Relaxed structures from a DFT study of Al on Si's site next to interstitial Cu in Si (Fd-3m)

They can include metastable forms, forms that only their symmetry keeps from distorting, and reference structures, such as a clean host or a free molecule. Many lattices were held, and may come from another functional. Learned potentials proposed many of the starting structures, and made any amorphous part.

A supercell with the defect (1 Al, 1 Cu and 215 Si atoms), relaxed in r2SCAN:
217
Lattice="16.3327 0 0 0 0 16.3327 0 -16.3327 0" pbc="T T T"
Si 0.681 -15.653 0.683
Si 6.126 -15.653 0.686
Si 11.567 -15.652 0.684
Si 3.403 -12.931 0.683
Si 8.853 -12.927 0.687
Si 14.29 -12.93 0.681
Si 0.68 -10.207 0.681
Si 6.126 -10.204 0.684
Si 11.569 -10.207 0.679
Si 3.402 -7.484 0.685
Si 8.847 -7.486 0.681
Si 14.289 -7.486 0.679
Si 0.676 -4.772 0.688
Si 6.125 -4.766 0.682
Si 11.568 -4.764 0.681
Si 3.403 -2.044 0.687
Si 8.849 -2.042 0.682
Si 14.286 -2.044 0.685
Si 4.764 -14.291 2.044
Si 10.207 -14.292 2.039
Si 15.652 -14.29 2.042
Si 2.041 -11.568 2.042
Si 7.485 -11.567 2.043
Si 12.928 -11.567 2.038
Si 4.764 -8.846 2.044
Si 10.208 -8.847 2.041
Si 15.651 -8.845 2.039
Si 2.042 -6.124 2.04
Si 7.486 -6.126 2.043
Si 12.93 -6.124 2.041
Si 4.766 -3.405 2.044
Si 10.209 -3.403 2.042
Si 15.651 -3.402 2.043
Si 2.042 -0.68 2.044
Si 7.488 -0.682 2.044
Si 12.929 -0.68 2.044
Si 3.402 -15.652 3.405
Si 8.851 -15.652 3.4
Si 14.291 -15.652 3.403
Si 0.679 -12.929 3.404
Si 6.124 -12.929 3.404
Si 11.558 -12.927 3.393
Si 3.402 -10.208 3.404
Si 8.844 -10.206 3.403
Si 14.288 -10.205 3.398
Si 0.677 -7.477 3.393
Si 6.124 -7.487 3.404
Si 11.568 -7.485 3.402
Si 3.402 -4.768 3.4
Si 8.847 -4.764 3.403
Si 14.289 -4.762 3.403
Si 0.679 -2.042 3.404
Si 6.125 -2.042 3.404
Si 11.569 -2.042 3.404
Si 12.912 -14.29 4.744
Si 2.041 -8.829 4.745
Si 2.041 -14.29 4.765
Si 7.493 -14.29 4.756
Si 4.761 -11.572 4.768
Si 10.205 -11.567 4.761
Si 15.648 -11.564 4.758
Si 7.484 -8.848 4.764
Si 12.929 -8.845 4.762
Si 4.764 -6.127 4.763
Si 10.208 -6.124 4.763
Si 15.651 -6.122 4.761
Si 2.041 -3.41 4.756
Si 7.486 -3.403 4.762
Si 12.931 -3.4 4.764
Si 4.765 -0.681 4.763
Si 10.21 -0.68 4.763
Si 15.656 -0.677 4.767
Si 11.57 -15.652 6.125
Si 0.684 -15.65 6.132
Si 6.132 -15.647 6.113
Si 3.399 -12.934 6.132
Si 8.847 -12.93 6.123
Si 14.261 -12.928 6.095
Si 0.678 -10.179 6.096
Si 6.122 -10.21 6.126
Si 11.564 -10.205 6.122
Si 3.402 -7.487 6.125
Si 8.845 -7.486 6.123
Si 14.288 -7.482 6.122
Si 0.68 -4.764 6.124
Si 6.126 -4.768 6.121
Si 11.569 -4.762 6.123
Si 3.397 -2.05 6.113
Si 8.85 -2.044 6.121
Si 14.292 -2.04 6.126
Si 15.613 -14.281 7.446
Si 2.032 -11.531 7.447
Si 4.777 -14.3 7.483
Si 10.209 -14.289 7.484
Si 7.487 -11.569 7.485
Si 12.924 -11.564 7.481
Si 4.761 -8.851 7.489
Si 10.205 -8.845 7.484
Si 15.648 -8.841 7.481
Si 2.041 -6.125 7.485
Si 7.485 -6.126 7.484
Si 12.928 -6.122 7.484
Si 4.759 -3.41 7.476
Si 10.21 -3.402 7.484
Si 15.653 -3.403 7.486
Si 2.052 -0.693 7.482
Si 7.494 -0.675 7.476
Si 12.935 -0.677 7.489
Si 0.564 -12.816 8.733
Si 3.431 -15.681 8.825
Si 8.85 -15.653 8.847
Si 14.298 -15.65 8.85
Si 6.123 -12.929 8.846
Si 11.57 -12.929 8.846
Si 8.847 -10.207 8.846
Si 14.261 -10.178 8.845
Si 0.679 -7.487 8.846
Si 6.124 -7.487 8.846
Si 11.559 -7.476 8.844
Si 3.403 -4.766 8.848
Si 8.853 -4.771 8.843
Si 14.29 -4.764 8.846
Si 6.165 -2.082 8.822
Si 0.679 -2.04 8.845
Si 11.57 -2.042 8.845
Si 3.399 -10.215 8.85
Al 1.935 -14.179 10.096
Si 7.488 -14.285 10.202
Si 12.933 -14.29 10.206
Si 4.777 -11.566 10.217
Si 10.209 -11.568 10.206
Si 15.613 -11.529 10.197
Si 2.041 -8.849 10.207
Si 7.493 -8.839 10.207
Si 12.912 -8.827 10.207
Si 4.764 -6.127 10.208
Si 10.207 -6.123 10.208
Si 15.652 -6.125 10.206
Si 2.037 -3.403 10.203
Si 7.503 -3.419 10.212
Si 12.923 -3.409 10.207
Si 4.811 -0.724 10.174
Si 10.211 -0.68 10.207
Si 15.651 -0.692 10.216
Cu 3.289 -15.56 11.474
Si 0.659 -15.681 11.598
Si 6.14 -15.656 11.572
Si 11.571 -15.652 11.568
Si 3.431 -12.909 11.598
Si 8.85 -12.931 11.569
Si 14.298 -12.933 11.566
Si 0.684 -10.215 11.566
Si 6.132 -10.197 11.563
Si 11.57 -10.208 11.569
Si 3.402 -7.488 11.569
Si 8.851 -7.483 11.569
Si 14.291 -7.487 11.569
Si 0.681 -4.766 11.57
Si 6.126 -4.77 11.569
Si 11.567 -4.768 11.569
Si 3.405 -2.055 11.574
Si 8.853 -2.044 11.569
Si 14.28 -2.048 11.563
Si 10.211 -14.291 12.929
Si 15.651 -14.299 12.942
Si 2.052 -11.566 12.942
Si 7.494 -11.559 12.925
Si 12.935 -11.572 12.926
Si 15.656 -8.851 12.927
Si 4.764 -8.847 12.93
Si 10.21 -8.846 12.929
Si 2.042 -6.127 12.93
Si 7.488 -6.127 12.932
Si 12.929 -6.127 12.929
Si 4.772 -3.408 12.938
Si 10.211 -3.404 12.932
Si 15.642 -3.411 12.925
Si 7.493 -0.688 12.938
Si 12.931 -0.68 12.93
Si 4.81 -14.258 12.973
Si 2.005 -0.729 12.979
Si 3.405 -15.657 14.305
Si 8.853 -15.653 14.293
Si 14.28 -15.647 14.298
Si 0.679 -12.928 14.29
Si 6.165 -12.906 14.331
Si 11.57 -12.929 14.291
Si 3.397 -10.197 14.299
Si 8.85 -10.204 14.293
Si 14.292 -10.209 14.289
Si 0.679 -7.487 14.291
Si 6.125 -7.487 14.292
Si 11.569 -7.487 14.291
Si 3.403 -4.77 14.293
Si 8.849 -4.766 14.292
Si 14.286 -4.768 14.293
Si 0.653 -2.086 14.335
Si 6.131 -2.048 14.297
Si 11.57 -2.042 14.291
Si 12.931 -8.848 15.649
Si 2.037 -14.286 15.652
Si 7.503 -14.296 15.668
Si 12.923 -14.29 15.658
Si 4.759 -11.559 15.66
Si 10.209 -11.567 15.651
Si 15.653 -11.569 15.652
Si 2.041 -8.839 15.659
Si 7.486 -8.846 15.652
Si 4.766 -6.127 15.654
Si 10.209 -6.126 15.652
Si 15.651 -6.126 15.651
Si 2.046 -3.421 15.67
Si 7.491 -3.407 15.656
Si 12.929 -3.403 15.652
Si 4.772 -0.689 15.658
Si 10.211 -0.682 15.654
Si 15.642 -0.675 15.66

A supercell with the defect (1 Cu and 216 Si atoms, charge +1), relaxed in r2SCAN:
217
Lattice="16.3327 0 0 0 0 16.3327 0 -16.3327 0" pbc="T T T"
Si 0.681 -15.653 0.68
Si 6.124 -15.653 0.681
Si 11.567 -15.654 0.681
Si 3.404 -12.932 0.68
Si 8.845 -12.932 0.683
Si 14.291 -12.931 0.681
Si 0.682 -10.209 0.68
Si 6.124 -10.21 0.681
Si 11.568 -10.209 0.682
Si 3.403 -7.486 0.68
Si 8.847 -7.486 0.681
Si 14.291 -7.486 0.68
Si 0.681 -4.763 0.68
Si 6.124 -4.763 0.681
Si 11.568 -4.763 0.68
Si 3.404 -2.041 0.681
Si 8.845 -2.041 0.68
Si 14.29 -2.041 0.68
Si 4.765 -14.291 2.041
Si 10.208 -14.292 2.041
Si 15.653 -14.293 2.039
Si 2.043 -11.57 2.039
Si 7.486 -11.57 2.041
Si 12.929 -11.57 2.041
Si 4.767 -8.846 2.039
Si 10.207 -8.848 2.041
Si 15.653 -8.847 2.038
Si 2.044 -6.122 2.039
Si 7.484 -6.124 2.039
Si 12.931 -6.124 2.038
Si 4.765 -3.401 2.04
Si 10.207 -3.401 2.039
Si 15.655 -3.4 2.039
Si 2.043 -0.679 2.04
Si 7.486 -0.68 2.041
Si 12.931 -0.678 2.039
Si 3.404 -15.653 3.401
Si 8.846 -15.652 3.402
Si 14.291 -15.651 3.402
Si 0.684 -12.936 3.397
Si 6.126 -12.932 3.402
Si 11.568 -12.931 3.402
Si 3.409 -10.212 3.396
Si 8.845 -10.208 3.402
Si 14.292 -10.207 3.398
Si 0.681 -7.485 3.397
Si 6.125 -7.486 3.402
Si 11.57 -7.485 3.399
Si 3.405 -4.763 3.401
Si 8.841 -4.76 3.397
Si 14.291 -4.763 3.397
Si 0.681 -2.04 3.401
Si 6.124 -2.041 3.402
Si 11.565 -2.036 3.397
Si 2.044 -14.293 4.762
Si 7.486 -14.291 4.763
Si 12.929 -14.291 4.763
Si 4.766 -11.57 4.762
Si 10.204 -11.573 4.76
Si 15.646 -11.581 4.751
Si 12.922 -8.854 4.76
Si 2.054 -8.84 4.75
Si 7.485 -8.848 4.762
Si 4.766 -6.123 4.761
Si 10.197 -6.131 4.752
Si 15.663 -6.113 4.757
Si 2.048 -3.396 4.758
Si 7.485 -3.401 4.762
Si 12.938 -3.39 4.751
Si 4.766 -0.679 4.762
Si 10.208 -0.678 4.762
Si 15.655 -0.677 4.761
Si 0.682 -15.651 6.124
Si 6.125 -15.652 6.124
Si 11.568 -15.651 6.124
Si 3.408 -12.936 6.121
Si 8.845 -12.931 6.125
Si 14.291 -12.933 6.126
Si 0.719 -10.246 6.086
Si 6.124 -10.209 6.124
Si 11.563 -10.212 6.12
Si 3.408 -7.486 6.124
Si 8.842 -7.485 6.125
Si 14.293 -7.484 6.103
Si 0.688 -4.757 6.118
Si 6.125 -4.763 6.124
Si 11.533 -4.727 6.087
Si 3.405 -2.04 6.124
Si 8.842 -2.036 6.121
Si 14.291 -2.035 6.123
Si 15.695 -8.885 7.443
Si 12.894 -6.084 7.446
Si 4.766 -14.293 7.485
Si 10.207 -14.291 7.484
Si 15.653 -14.293 7.485
Si 2.053 -11.581 7.492
Si 7.484 -11.57 7.484
Si 12.921 -11.571 7.478
Si 10.203 -8.855 7.478
Si 4.767 -8.847 7.485
Si 2.048 -6.115 7.475
Si 7.484 -6.124 7.486
Si 4.767 -3.401 7.483
Si 10.197 -3.391 7.491
Si 15.663 -3.395 7.475
Si 2.044 -0.678 7.483
Si 7.485 -0.678 7.485
Si 12.931 -0.677 7.485
Si 3.403 -15.652 8.847
Si 8.847 -15.652 8.847
Si 14.291 -15.652 8.847
Si 0.68 -12.935 8.847
Si 6.124 -12.931 8.847
Si 11.569 -12.934 8.848
Si 3.407 -10.208 8.846
Si 8.841 -10.208 8.848
Si 14.289 -10.226 8.85
Si 0.701 -7.485 8.845
Si 6.125 -7.486 8.847
Si 11.549 -7.486 8.848
Si 3.408 -4.763 8.847
Si 8.843 -4.764 8.847
Si 14.292 -4.741 8.845
Si 0.681 -2.036 8.847
Si 6.126 -2.041 8.847
Si 11.569 -2.037 8.846
Cu 14.28 -7.509 8.856
Si 2.043 -14.292 10.209
Si 7.483 -14.295 10.207
Si 12.929 -14.294 10.208
Si 4.765 -11.57 10.209
Si 10.193 -11.583 10.202
Si 15.66 -11.573 10.217
Si 2.046 -8.855 10.216
Si 7.483 -8.847 10.209
Si 4.767 -6.124 10.208
Si 10.203 -6.116 10.218
Si 15.691 -6.084 10.243
Si 2.054 -3.391 10.2
Si 7.485 -3.401 10.209
Si 12.922 -3.397 10.216
Si 4.766 -0.679 10.206
Si 10.207 -0.68 10.209
Si 15.653 -0.677 10.207
Si 12.881 -8.892 10.255
Si 0.681 -15.653 11.57
Si 6.124 -15.653 11.571
Si 11.567 -15.653 11.57
Si 3.404 -12.932 11.569
Si 8.839 -12.939 11.574
Si 14.29 -12.936 11.57
Si 11.525 -10.252 11.613
Si 0.686 -10.214 11.574
Si 6.124 -10.21 11.57
Si 3.407 -7.486 11.569
Si 8.841 -7.487 11.57
Si 14.289 -7.488 11.588
Si 6.125 -4.763 11.57
Si 11.563 -4.758 11.575
Si 0.717 -4.727 11.604
Si 3.408 -2.036 11.573
Si 8.845 -2.04 11.57
Si 14.291 -2.037 11.569
Si 4.764 -14.292 12.93
Si 10.206 -14.295 12.932
Si 15.654 -14.293 12.931
Si 2.047 -11.573 12.934
Si 7.483 -11.571 12.932
Si 12.936 -11.583 12.944
Si 15.661 -8.857 12.934
Si 4.765 -8.848 12.931
Si 10.194 -8.841 12.944
Si 2.053 -6.131 12.941
Si 7.484 -6.123 12.932
Si 12.921 -6.117 12.933
Si 4.766 -3.401 12.931
Si 10.203 -3.398 12.934
Si 15.646 -3.391 12.94
Si 2.043 -0.678 12.931
Si 7.485 -0.68 12.931
Si 12.928 -0.679 12.931
Si 3.403 -15.652 14.292
Si 8.845 -15.654 14.293
Si 14.29 -15.653 14.292
Si 0.681 -12.932 14.292
Si 6.123 -12.932 14.293
Si 11.564 -12.938 14.299
Si 3.404 -10.209 14.292
Si 8.839 -10.213 14.299
Si 14.29 -10.209 14.297
Si 0.68 -7.486 14.295
Si 6.124 -7.487 14.292
Si 11.569 -7.487 14.296
Si 3.408 -4.761 14.296
Si 8.845 -4.764 14.293
Si 14.291 -4.765 14.294
Si 0.684 -2.037 14.296
Si 6.125 -2.041 14.293
Si 11.568 -2.041 14.293
Si 2.042 -14.292 15.652
Si 7.485 -14.292 15.653
Si 12.931 -14.294 15.656
Si 4.764 -11.57 15.652
Si 10.207 -11.571 15.656
Si 15.654 -11.571 15.654
Si 2.043 -8.848 15.653
Si 7.483 -8.846 15.655
Si 12.93 -8.848 15.655
Si 4.766 -6.124 15.654
Si 10.207 -6.123 15.653
Si 15.652 -6.124 15.653
Si 2.043 -3.401 15.653
Si 7.485 -3.402 15.653
Si 12.929 -3.402 15.652
Si 4.764 -0.68 15.652
Si 10.207 -0.681 15.653
Si 15.652 -0.678 15.654
